Relaxed structures from a DFT study of a Si vacancy near the interface of SiO2 on Si0.75Ge0.25(001) strained to Si

They can include metastable forms and reference structures, such as a clean host or a free molecule. Learned potentials proposed many of the starting structures, and made any amorphous part.

A periodic cell (Ge20H6O69Si112, charge -1, net moment 1 μB), relaxed in r2SCAN:
207
Lattice="10.8886 0 0 0 10.8886 0 0.5327 0.1803 30.2467" pbc="T T T"
O 8.298 2.559 0.276
O 3.208 7.579 0.6
Si 9.161 9.006 0.634
Si 1.319 1.115 0.675
Si 4.35 4.346 0.684
Si 7.176 1.484 0.83
Si 9.426 3.628 0.838
Si 7.465 7.295 0.755
Si 4.051 9.014 0.754
Si 0.087 7.654 1.405
Si 3.007 6.113 1.581
Si 8.283 5.384 1.934
Si 2.816 10.683 1.92
Si 5.571 2.757 2.04
Si 0.206 2.606 2.119
Si 5.776 8.193 2.101
Si 8.393 10.781 2.074
Si 1.687 4.195 3.118
Si 1.432 9.19 3.099
Si 9.744 6.677 3.229
Si 4.17 1.277 3.258
Si 9.756 1.23 3.435
Si 6.988 4.027 3.382
Si 4.364 6.789 3.366
Si 7.019 9.552 3.478
Si 2.867 2.721 4.597
Ge 0.214 5.325 4.641
Si 2.906 8.12 4.632
Si 8.388 2.662 4.717
Si 8.415 8.094 4.668
Ge 0.199 10.623 4.673
Ge 5.593 5.334 4.77
Ge 5.541 10.875 4.755
Ge 1.548 1.284 6.026
Ge 6.98 1.357 6.135
Si 4.2 3.968 6.116
Si 9.722 4.006 6.099
Ge 1.565 6.753 6.073
Ge 7.016 6.769 6.108
Si 9.69 9.398 6.146
Si 4.181 9.464 6.105
Si 0.159 2.628 7.465
Si 5.592 2.696 7.518
Si 2.891 5.365 7.492
Si 8.369 5.362 7.48
Si 0.179 8.085 7.502
Si 5.58 8.13 7.47
Si 2.88 10.838 7.489
Si 8.335 10.808 7.489
Si 4.221 1.328 8.842
Si 1.534 3.982 8.835
Si 6.948 9.47 8.848
Si 9.667 1.309 8.862
Si 6.99 4.034 8.862
Si 9.696 6.734 8.85
Si 4.231 6.765 8.856
Si 1.525 9.464 8.851
Si 2.91 2.686 10.238
Ge 11.039 5.333 10.233
Si 2.888 8.144 10.24
Si 8.325 8.105 10.185
Ge 5.556 10.848 10.236
Si 8.33 2.687 10.254
Ge 5.604 5.389 10.252
Ge 11.025 10.807 10.253
Ge 1.537 6.741 11.641
Si 9.618 9.43 11.611
Ge 1.553 1.324 11.65
Ge 6.912 1.366 11.673
Si 4.24 4.027 11.66
Si 9.676 4.014 11.675
Ge 6.994 6.789 11.67
Si 4.19 9.515 11.658
Si 11.058 2.675 13.025
Si 2.936 5.393 13.046
Si 10.957 8.065 12.98
Si 5.574 8.192 12.985
Si 8.245 10.777 12.964
Si 5.552 2.742 13.134
Si 8.351 5.389 13.071
Si 2.877 10.86 13.111
Si 9.617 1.252 14.232
Si 1.43 9.398 14.303
Si 1.569 4.026 14.386
Si 4.277 6.852 14.367
Si 6.89 9.493 14.417
Si 4.193 1.387 14.542
Si 6.982 4.104 14.484
Si 9.652 6.773 14.475
Si 10.899 10.719 15.577
Si 8.376 2.619 15.679
Si 2.811 8.128 15.701
Ge 11.105 5.394 15.788
Ge 5.777 5.71 15.846
Si 8.267 8.179 15.803
Si 3.031 2.947 15.931
Ge 5.591 10.893 15.896
O 1.056 0.851 16.323
Si 10.069 3.613 16.946
Si 4.21 4.575 17.082
Si 1.81 6.549 17.129
Si 3.963 9.593 17.088
Si 9.411 9.727 17.079
Si 7.303 1.148 17.154
Si 0.795 2.006 17.429
O 2.311 2.606 17.43
Ge 6.928 7.164 17.526
O 8.372 10.883 17.647
O 3.026 5.578 17.653
H 3.027 10.526 17.775
H 9.627 3.994 18.301
O 5.016 3.956 18.359
O 9.992 8.945 18.404
O 6.816 2.004 18.463
O 1.086 7.174 18.453
Si 5.328 8.569 18.638
O 11.166 1.269 18.774
Si 6.317 3.394 19.13
O 7.541 4.468 19.193
O 9.571 6.418 19.249
Si 10.621 7.665 19.183
Si 7.988 6.025 19.432
O 5.913 9.87 19.483
O 4.737 7.55 19.796
Si 10.894 1.287 20.36
O 5.829 3.113 20.631
O 9.308 1.23 20.742
O 11.022 8.176 20.666
O 0.653 2.639 20.928
O 0.686 10.819 20.943
O 4.626 0.815 21.05
O 7.711 6.325 21.023
Si 5.622 10.435 20.981
O 3.232 3.005 21.274
Si 4.534 7.697 21.404
Si 4.69 2.372 21.501
O 1.549 5.008 21.64
Si 10.926 9.491 21.608
O 7.025 10.92 21.597
Si 1.757 3.393 21.826
O 3.007 7.3 21.755
O 4.911 9.227 21.807
Si 8.576 0.314 21.878
O 9.355 9.781 21.902
O 5.483 6.704 22.243
Si 6.98 6.146 22.469
Si 2.265 6.118 22.577
O 5.168 2.563 23.036
O 6.92 4.596 22.952
O 0.82 9.236 22.988
O 8.699 1.059 23.299
O 1.489 2.882 23.336
O 3.369 5.267 23.4
O 1.241 6.75 23.648
O 7.671 7.008 23.655
Si 6.122 3.546 23.908
H 1.85 3.342 24.099
Si 0.625 8.152 24.169
O 9.952 7.946 24.431
O 7.138 2.615 24.747
Si 8.096 1.307 24.777
Si 3.842 5.244 24.939
O 5.214 4.389 24.955
Si 8.581 7.319 24.965
O 7.243 10.868 25.204
O 4.064 6.753 25.448
O 1.327 8.674 25.504
O 9.358 1.626 25.74
O 2.632 4.537 25.747
O 8.885 5.934 25.757
O 7.92 8.425 25.961
O 5.416 8.915 26.013
H 2.773 10.669 26.075
Si 6.862 9.638 26.208
O 0.66 3.068 26.603
Si 4.489 7.74 26.664
Si 2.088 9.512 26.661
Si 10.096 2.414 26.956
Si 1.951 3.926 27.087
O 9.182 3.713 27.299
Si 8.952 5.322 27.265
O 3.185 8.476 27.292
O 3.014 2.865 27.675
O 5.357 4.074 27.738
O 6.83 10.312 27.678
O 5.218 6.797 27.764
O 1.021 10.04 27.755
O 7.518 5.59 27.916
O 10.304 1.275 28.098
O 1.642 5.155 28.121
O 10.103 6.134 28.085
O 5.067 1.399 28.293
Si 5.981 5.469 28.322
Si 4.447 2.897 28.418
Si 10.915 10.812 28.781
Si 5.984 11.047 28.853
Si 11.308 5.681 29.099
O 9.783 9.767 29.307
H 7.556 7.332 29.599
O 5.085 9.895 29.572
O 7.067 0.837 29.826
H 2.47 2.046 29.835
O 10.789 4.307 29.771
O 4.21 3.383 29.943
O 5.892 5.38 29.932
O 0.794 0.3 30.146
O 0.775 6.806 30.224

A periodic cell (Ge20H6O69Si112, charge -1, net moment 1 μB), relaxed in r2SCAN:
207
Lattice="10.8886 0 0 0 10.8886 0 0.5327 0.1803 30.2467" pbc="T T T"
O 8.31 2.615 0.217
O 2.311 8.404 0.346
Si 9.377 9.023 0.599
Si 3.687 9.32 0.623
Si 1.295 1.307 0.732
Si 4.469 4.099 0.69
Si 7.511 7.384 0.696
Si 7.257 1.468 0.784
Si 9.388 3.722 0.827
Si 0.72 8.026 0.959
Si 5.524 8.168 1.805
Si 8.338 5.51 1.935
Si 2.814 0.069 2.028
Si 2.898 5.269 1.993
Si 8.405 10.719 2.031
Si 5.752 2.725 2.1
Si 10.895 2.57 2.18
Si 9.908 6.845 3.071
Si 1.466 9.338 3.111
Si 4.261 6.735 3.238
Si 4.252 1.382 3.332
Si 6.872 9.464 3.297
Si 1.499 3.971 3.354
Si 7.06 4.13 3.393
Si 9.62 1.191 3.501
Si 8.388 8.078 4.529
Si 2.893 8.137 4.576
Si 2.895 2.68 4.732
Ge 0.121 5.415 4.658
Ge 5.577 5.396 4.733
Ge 0.163 10.645 4.696
Ge 5.567 10.841 4.725
Si 8.35 2.7 4.764
Ge 1.521 1.254 6.078
Ge 6.95 1.357 6.136
Si 4.208 4.037 6.135
Si 9.71 4.027 6.124
Ge 1.557 6.783 6.052
Ge 7.026 6.803 6.069
Si 4.19 9.444 6.075
Si 9.611 9.393 6.089
Si 0.158 2.651 7.48
Si 5.566 2.704 7.514
Si 2.879 5.412 7.496
Si 8.338 5.377 7.474
Si 0.13 8.099 7.458
Si 5.591 8.14 7.457
Si 2.878 10.8 7.487
Si 8.324 10.822 7.477
Si 4.198 1.329 8.83
Si 1.534 4.008 8.835
Si 9.679 6.745 8.834
Si 1.492 9.453 8.834
Si 6.941 9.487 8.841
Si 9.658 1.32 8.855
Si 6.972 4.039 8.855
Si 4.233 6.791 8.853
Si 2.9 2.695 10.23
Si 8.32 2.697 10.245
Ge 5.591 5.397 10.244
Ge 11.025 5.35 10.223
Si 8.318 8.119 10.175
Si 2.87 8.154 10.229
Ge 11.017 10.816 10.243
Ge 5.546 10.862 10.225
Ge 1.543 1.333 11.64
Ge 1.529 6.749 11.633
Si 9.613 9.438 11.603
Si 4.176 9.53 11.643
Ge 6.905 1.376 11.665
Si 4.233 4.032 11.653
Si 9.668 4.025 11.663
Ge 6.988 6.798 11.656
Si 11.051 2.685 13.013
Si 2.929 5.398 13.036
Si 10.953 8.075 12.972
Si 5.565 8.203 12.965
Si 8.24 10.787 12.954
Si 5.547 2.75 13.127
Si 8.345 5.4 13.059
Si 2.871 10.872 13.101
Si 9.615 1.261 14.221
Si 4.274 6.86 14.349
Si 1.427 9.409 14.293
Si 1.563 4.031 14.375
Si 6.883 9.501 14.402
Si 4.189 1.394 14.534
Si 6.98 4.112 14.471
Si 9.649 6.781 14.464
Si 10.897 10.728 15.567
Si 8.375 2.627 15.666
Si 2.813 8.137 15.685
Ge 11.101 5.399 15.777
Ge 5.775 5.719 15.828
Si 8.263 8.188 15.786
Si 3.027 2.954 15.921
Ge 5.587 10.899 15.886
O 1.053 0.855 16.323
Si 10.067 3.618 16.937
Si 7.303 1.155 17.138
Si 4.21 4.582 17.065
Si 1.813 6.555 17.106
Si 3.963 9.596 17.081
Si 9.408 9.734 17.064
Si 0.794 2.013 17.426
O 2.309 2.615 17.421
Ge 6.929 7.17 17.507
O 3.027 5.585 17.636
O 8.371 10.891 17.634
H 3.026 10.528 17.769
O 5.02 3.966 18.341
H 9.621 3.997 18.291
O 6.819 2.013 18.446
O 1.093 7.187 18.428
O 9.99 8.951 18.388
Si 5.335 8.571 18.625
O 11.171 1.283 18.776
Si 6.32 3.404 19.111
O 7.542 4.479 19.18
O 9.58 6.417 19.214
Si 10.625 7.668 19.157
Si 7.996 6.036 19.409
O 5.925 9.871 19.469
O 4.753 7.55 19.786
Si 10.902 1.285 20.363
O 5.834 3.118 20.611
O 11.03 8.166 20.643
O 9.316 1.23 20.748
O 0.665 2.63 20.944
O 0.687 10.809 20.933
O 4.635 0.816 21.031
O 7.735 6.35 21.001
Si 5.631 10.436 20.966
O 3.247 3 21.273
Si 4.553 7.698 21.394
Si 4.706 2.37 21.486
O 1.577 4.999 21.647
Si 10.925 9.475 21.587
O 7.029 10.925 21.589
O 3.028 7.296 21.746
Si 1.775 3.385 21.834
O 4.919 9.231 21.794
Si 8.584 0.297 21.87
O 9.349 9.758 21.867
O 5.513 6.716 22.235
Si 7.01 6.154 22.449
Si 2.297 6.113 22.576
O 6.957 4.596 22.901
O 5.201 2.561 23.016
O 0.805 9.216 22.972
O 8.722 1.006 23.306
O 1.517 2.879 23.346
O 3.415 5.284 23.399
O 1.268 6.739 23.644
O 7.703 6.996 23.649
Si 6.168 3.549 23.868
H 1.895 3.334 24.104
Si 0.644 8.137 24.161
O 9.984 7.901 24.465
O 7.188 2.628 24.706
Si 8.129 1.313 24.775
O 5.281 4.398 24.923
Si 3.905 5.24 24.934
Si 8.588 7.312 24.976
O 7.264 10.907 25.266
O 4.127 6.734 25.483
O 1.376 8.681 25.468
O 9.397 1.66 25.716
O 2.713 4.495 25.729
O 8.826 5.945 25.816
O 7.938 8.442 25.946
O 5.434 8.942 25.986
H 2.841 10.669 26.014
Si 6.884 9.646 26.225
O 0.701 3.086 26.54
Si 2.135 9.533 26.615
Si 4.529 7.768 26.666
Si 10.136 2.454 26.921
Si 1.993 3.915 27.058
O 9.229 3.739 27.307
Si 8.952 5.339 27.321
O 3.211 8.491 27.27
O 3.024 2.854 27.712
O 5.288 4.196 27.693
O 1.052 10.088 27.675
O 6.852 10.227 27.736
O 5.294 6.895 27.803
O 5.222 1.455 27.975
O 7.53 5.536 28.039
O 10.354 1.341 28.074
O 1.666 5.153 28.061
O 10.123 6.155 28.11
Si 4.529 2.884 28.301
Si 5.963 5.523 28.369
Si 11.018 10.9 28.733
Si 5.971 0.231 28.77
Si 11.388 5.731 29.072
O 9.879 9.899 29.31
H 7.754 7.324 29.512
O 4.868 10.154 29.479
O 7.003 0.915 29.798
O 10.879 4.404 29.846
O 4.493 3.111 29.897
O 1.031 0.437 29.995
O 5.749 5.405 29.975
H 2.403 2.506 30.1
O 0.989 6.9 30.076

A periodic cell (Ge20H6O69Si112), relaxed in r2SCAN:
207
Lattice="10.8886 0 0 0 10.8886 0 0.5327 0.1803 30.2467" pbc="T T T"
O 8.392 2.637 0.314
Si 9.017 9.04 0.523
Si 1.219 1.245 0.661
Si 7.245 1.557 0.747
Si 4.33 4.148 0.725
Si 7.349 7.316 0.672
Si 9.46 3.74 0.883
Si 4.326 9.665 0.901
Si 10.779 7.684 1.234
Si 2.699 5.433 1.791
O 1.187 8.53 1.798
Si 8.241 5.456 1.927
Si 2.839 0.151 1.999
Si 5.687 2.75 2.038
Si 5.579 8.059 2.017
Si 8.277 10.738 1.999
Si 0.098 2.587 2.198
Si 4.15 6.608 3.248
Si 9.737 6.706 3.191
Si 1.659 9.385 3.16
Si 1.613 4.003 3.314
Si 9.634 1.169 3.424
Si 4.289 1.415 3.37
Si 7.009 4.07 3.392
Si 6.895 9.48 3.401
Si 2.928 8.066 4.639
Si 8.374 8.082 4.62
Ge 0.164 10.626 4.648
Si 8.355 2.659 4.727
Ge 0.159 5.333 4.659
Ge 5.561 5.374 4.736
Si 2.894 2.689 4.756
Ge 5.54 10.834 4.777
Ge 1.53 1.225 6.063
Ge 6.965 1.347 6.149
Si 9.702 3.986 6.114
Ge 1.529 6.751 6.078
Ge 7.008 6.759 6.096
Si 4.188 9.417 6.12
Si 9.654 9.391 6.114
Si 4.226 4.015 6.166
Si 0.158 2.617 7.475
Si 5.58 2.684 7.539
Si 8.346 5.344 7.482
Si 2.878 5.384 7.511
Si 0.137 8.08 7.494
Si 5.596 8.114 7.486
Si 2.864 10.776 7.504
Si 8.335 10.806 7.489
Si 4.201 1.305 8.84
Si 1.532 3.976 8.842
Si 9.676 6.717 8.849
Si 9.664 1.301 8.87
Si 6.981 4.019 8.877
Si 4.228 6.768 8.873
Si 1.498 9.432 8.866
Si 6.952 9.467 8.855
Si 2.903 2.672 10.241
Ge 11.029 5.324 10.235
Si 8.32 8.094 10.192
Ge 5.55 10.84 10.236
Si 8.329 2.678 10.263
Ge 5.594 5.377 10.261
Si 2.875 8.131 10.255
Ge 11.018 10.798 10.264
Ge 1.531 6.724 11.65
Si 9.614 9.416 11.619
Ge 1.547 1.315 11.658
Ge 6.908 1.357 11.676
Si 4.234 4.012 11.666
Si 9.672 4.006 11.682
Ge 6.987 6.779 11.675
Si 4.184 9.509 11.661
Si 11.055 2.668 13.032
Si 10.955 8.052 12.986
Si 5.568 8.185 12.987
Si 8.24 10.767 12.966
Si 5.553 2.733 13.138
Si 2.931 5.378 13.051
Si 8.349 5.382 13.076
Si 2.876 10.853 13.115
Si 9.614 1.244 14.233
Si 1.43 9.388 14.305
Si 1.566 4.016 14.394
Si 4.274 6.842 14.367
Si 6.888 9.485 14.419
Si 4.195 1.38 14.543
Si 6.982 4.097 14.489
Si 9.652 6.762 14.483
Si 10.901 10.713 15.577
Si 8.38 2.613 15.682
Si 2.813 8.12 15.702
Ge 11.104 5.383 15.8
Ge 5.778 5.707 15.847
Si 8.27 8.175 15.802
Si 3.038 2.941 15.931
Ge 5.593 10.887 15.896
O 1.062 0.849 16.313
Si 10.075 3.596 16.958
Si 4.213 4.569 17.084
Si 1.813 6.544 17.134
Si 3.963 9.591 17.085
Si 9.415 9.722 17.082
Si 7.306 1.141 17.154
Si 0.81 1.991 17.435
O 2.323 2.595 17.427
Ge 6.93 7.164 17.522
O 8.375 10.878 17.645
O 3.028 5.57 17.652
H 3.023 10.525 17.766
H 9.628 3.975 18.311
O 5.021 3.951 18.357
O 9.998 8.942 18.405
O 6.819 2 18.459
O 1.096 7.176 18.456
Si 5.333 8.573 18.633
O 11.208 1.244 18.782
Si 6.324 3.392 19.126
O 7.546 4.467 19.181
O 9.58 6.411 19.232
Si 10.627 7.661 19.184
Si 7.997 6.023 19.418
O 5.923 9.873 19.476
O 4.735 7.557 19.787
Si 10.916 1.272 20.366
O 5.844 3.112 20.629
O 9.322 1.217 20.714
O 11.018 8.166 20.672
O 0.666 2.627 20.939
O 4.629 0.816 21.042
O 7.722 6.335 21.006
Si 5.63 10.441 20.974
O 0.691 10.805 20.971
O 3.247 3.009 21.269
Si 4.538 7.705 21.395
Si 4.701 2.371 21.495
Si 10.916 9.476 21.62
O 7.029 10.937 21.592
O 1.574 5.002 21.659
Si 1.773 3.385 21.831
O 3.013 7.307 21.755
O 4.922 9.232 21.801
Si 8.585 0.318 21.857
O 9.343 9.774 21.899
O 5.492 6.71 22.226
Si 6.986 6.15 22.447
Si 2.295 6.118 22.584
O 6.93 4.601 22.926
O 5.18 2.563 23.032
O 0.778 9.208 23.016
O 8.735 1.082 23.269
O 1.519 2.874 23.344
O 3.419 5.298 23.411
O 7.672 7.006 23.642
O 1.279 6.734 23.671
Si 6.14 3.553 23.887
H 1.892 3.343 24.096
Si 0.626 8.115 24.19
O 9.973 7.835 24.492
Si 8.118 1.324 24.736
O 7.169 2.634 24.726
O 5.25 4.392 24.955
Si 3.885 5.253 24.95
Si 8.553 7.289 24.972
O 7.251 10.883 25.137
O 4.111 6.744 25.518
O 1.326 8.656 25.524
O 9.359 1.621 25.738
O 2.664 4.533 25.735
O 8.732 5.91 25.816
O 7.92 8.441 25.933
O 5.42 8.966 26.003
H 2.735 10.7 26.039
Si 6.881 9.666 26.147
O 0.622 3.14 26.554
Si 2.082 9.535 26.647
Si 4.511 7.794 26.683
Si 10.086 2.44 26.933
Si 1.922 3.967 27.053
O 9.137 3.696 27.327
Si 8.852 5.295 27.313
O 3.208 8.54 27.302
O 6.899 10.354 27.62
O 2.934 2.89 27.716
O 5.172 4.247 27.718
O 5.259 6.941 27.848
O 1.026 10.052 27.762
O 5.156 1.513 27.983
O 10.362 1.335 28.093
O 1.598 5.226 28.052
O 7.448 5.506 28.053
O 10.013 6.118 28.113
Si 4.428 2.933 28.324
Si 5.887 5.544 28.402
Si 6.147 0.421 28.671
Si 10.924 10.854 28.76
Si 11.285 5.721 29.054
O 9.722 9.863 29.235
H 7.456 7.279 29.526
O 7.224 1.204 29.552
O 5.301 10.322 29.674
O 10.882 4.375 29.841
H 2.308 2.27 29.858
O 4.359 3.144 29.923
O 5.693 5.403 30.006
O 0.818 0.307 30.141
O 0.739 6.912 30.126

A periodic cell (Ge20H6O69Si112), relaxed in r2SCAN:
207
Lattice="10.8886 0 0 0 10.8886 0 0.5327 0.1803 30.2467" pbc="T T T"
O 0.267 6.619 0.08
O 8.272 2.543 0.23
Si 1.311 1.1 0.64
Si 4.47 4.252 0.645
Si 9.072 9.045 0.577
Si 7.425 7.289 0.719
O 3.142 7.441 0.749
Si 7.167 1.462 0.816
Si 9.39 3.611 0.816
Si 4.001 8.922 0.792
Si 10.847 7.721 1.398
Si 3.217 5.973 1.684
Si 8.25 5.376 1.908
Si 2.795 10.659 1.893
Si 0.196 2.604 2.078
Si 5.608 2.719 2.061
Si 5.777 8.184 2.113
Si 8.389 10.795 2.063
Si 1.632 4.252 3.075
Si 1.428 9.168 3.076
Si 4.155 1.264 3.232
Si 9.682 6.682 3.222
Si 9.768 1.23 3.427
Si 6.995 4.022 3.393
Si 4.443 6.798 3.459
Si 7.005 9.578 3.47
Si 2.885 2.765 4.542
Ge 0.187 5.366 4.635
Si 2.898 8.114 4.634
Si 8.398 2.658 4.713
Si 8.39 8.115 4.667
Ge 0.191 10.604 4.658
Ge 5.64 5.314 4.827
Ge 5.526 10.89 4.754
Ge 1.546 1.308 5.975
Ge 6.977 1.364 6.13
Si 4.196 3.969 6.121
Si 9.721 4.01 6.094
Ge 1.558 6.761 6.078
Ge 7.034 6.784 6.135
Si 9.681 9.401 6.146
Si 4.174 9.472 6.101
Si 0.159 2.63 7.45
Si 5.59 2.697 7.52
Si 2.884 5.367 7.49
Si 8.384 5.371 7.491
Si 0.172 8.095 7.503
Si 5.573 8.139 7.473
Si 8.328 10.814 7.486
Si 2.878 10.866 7.465
Si 4.221 1.332 8.842
Si 1.532 3.981 8.831
Si 1.52 9.488 8.836
Si 6.944 9.477 8.848
Si 9.663 1.317 8.853
Si 6.988 4.044 8.858
Si 9.705 6.74 8.861
Si 4.226 6.77 8.853
Si 2.909 2.69 10.236
Si 8.327 2.695 10.249
Ge 11.043 5.334 10.235
Si 8.323 8.11 10.185
Si 2.883 8.16 10.226
Ge 11.02 10.819 10.249
Ge 5.553 10.851 10.237
Ge 5.601 5.397 10.25
Ge 1.55 1.331 11.649
Ge 1.538 6.752 11.635
Si 9.615 9.438 11.608
Ge 6.909 1.375 11.67
Si 4.237 4.033 11.659
Si 9.673 4.02 11.674
Ge 6.991 6.796 11.67
Si 4.186 9.519 11.657
Si 11.056 2.681 13.024
Si 2.937 5.403 13.043
Si 10.955 8.072 12.975
Si 5.571 8.198 12.985
Si 8.239 10.783 12.96
Si 5.548 2.748 13.133
Si 8.348 5.395 13.07
Si 2.874 10.865 13.109
Si 9.613 1.257 14.227
Si 1.429 9.402 14.302
Si 1.569 4.034 14.381
Si 4.278 6.856 14.369
Si 6.887 9.5 14.417
Si 4.19 1.391 14.543
Si 6.978 4.11 14.482
Si 9.65 6.781 14.471
Si 10.895 10.724 15.573
Si 8.373 2.624 15.674
Si 2.812 8.134 15.7
Ge 11.104 5.402 15.781
Ge 5.777 5.714 15.85
Si 8.265 8.185 15.802
Si 3.027 2.952 15.934
Ge 5.587 10.897 15.898
O 1.05 0.868 16.306
Si 10.063 3.625 16.937
Si 4.209 4.578 17.087
Si 1.808 6.555 17.126
Si 3.962 9.595 17.095
Si 9.409 9.734 17.08
Si 7.301 1.155 17.153
Si 0.783 2.013 17.423
O 2.3 2.613 17.428
Ge 6.931 7.168 17.53
O 3.024 5.583 17.648
O 8.367 10.889 17.641
H 3.02 10.531 17.771
H 9.614 4.012 18.287
O 5.016 3.965 18.363
O 1.083 7.181 18.445
O 9.988 8.95 18.402
O 6.816 2.013 18.459
Si 5.331 8.571 18.647
O 11.133 1.265 18.753
Si 6.316 3.4 19.135
O 7.54 4.474 19.201
Si 10.622 7.672 19.183
O 9.573 6.424 19.253
Si 7.992 6.029 19.442
O 5.911 9.876 19.486
O 4.756 7.545 19.806
Si 10.886 1.295 20.345
O 5.829 3.112 20.635
O 11.031 8.187 20.661
O 9.308 1.243 20.761
O 0.657 2.653 20.883
O 0.691 10.833 20.924
O 7.719 6.329 21.034
Si 5.627 10.435 20.989
O 4.629 0.813 21.063
O 3.232 3.008 21.274
Si 4.548 7.693 21.415
Si 4.688 2.372 21.505
O 1.545 5.013 21.619
Si 10.943 9.505 21.598
O 7.033 10.915 21.603
Si 1.749 3.397 21.801
O 3.02 7.294 21.759
O 4.922 9.223 21.815
Si 8.581 0.316 21.891
O 9.373 9.791 21.91
O 5.493 6.701 22.263
Si 6.991 6.141 22.481
Si 2.258 6.116 22.565
O 5.162 2.569 23.042
O 6.93 4.59 22.96
O 0.855 9.254 22.971
O 8.688 1.046 23.323
O 1.451 2.882 23.306
O 3.343 5.244 23.397
O 1.233 6.756 23.633
O 7.688 6.988 23.679
Si 6.12 3.548 23.911
H 1.835 3.325 24.066
Si 0.639 8.17 24.145
O 9.959 8 24.402
Si 8.097 1.318 24.798
O 7.124 2.614 24.765
Si 3.845 5.262 24.924
O 5.214 4.404 24.956
Si 8.619 7.334 24.962
O 7.264 10.881 25.28
O 4.076 6.786 25.388
O 1.338 8.674 25.493
O 9.367 1.674 25.745
O 2.656 4.599 25.796
O 8.997 5.972 25.77
O 7.945 8.418 25.977
O 5.437 8.898 26.043
H 2.79 10.663 26.091
Si 6.883 9.621 26.241
O 0.682 3.112 26.614
Si 4.489 7.719 26.646
Si 2.098 9.5 26.654
Si 10.118 2.45 26.952
Si 1.969 3.965 27.112
O 9.221 3.752 27.333
Si 8.994 5.361 27.273
O 3.188 8.454 27.289
O 3.022 2.885 27.691
O 5.426 3.976 27.731
O 5.167 6.711 27.734
O 6.828 10.245 27.738
O 7.522 5.622 27.848
O 1.027 10.023 27.756
O 10.336 1.298 28.086
O 1.653 5.18 28.174
O 10.101 6.177 28.165
O 5.014 1.303 28.302
Si 5.999 5.414 28.263
Si 4.467 2.834 28.402
Si 10.914 10.818 28.752
Si 5.934 10.96 28.883
Si 11.32 5.702 29.149
O 9.748 9.796 29.261
H 7.477 7.332 29.576
O 5.042 9.781 29.598
H 2.46 2.023 29.793
O 10.8 4.318 29.796
O 6.979 0.779 29.884
O 4.26 3.318 29.94
O 5.947 5.325 29.884
O 0.771 0.281 30.142
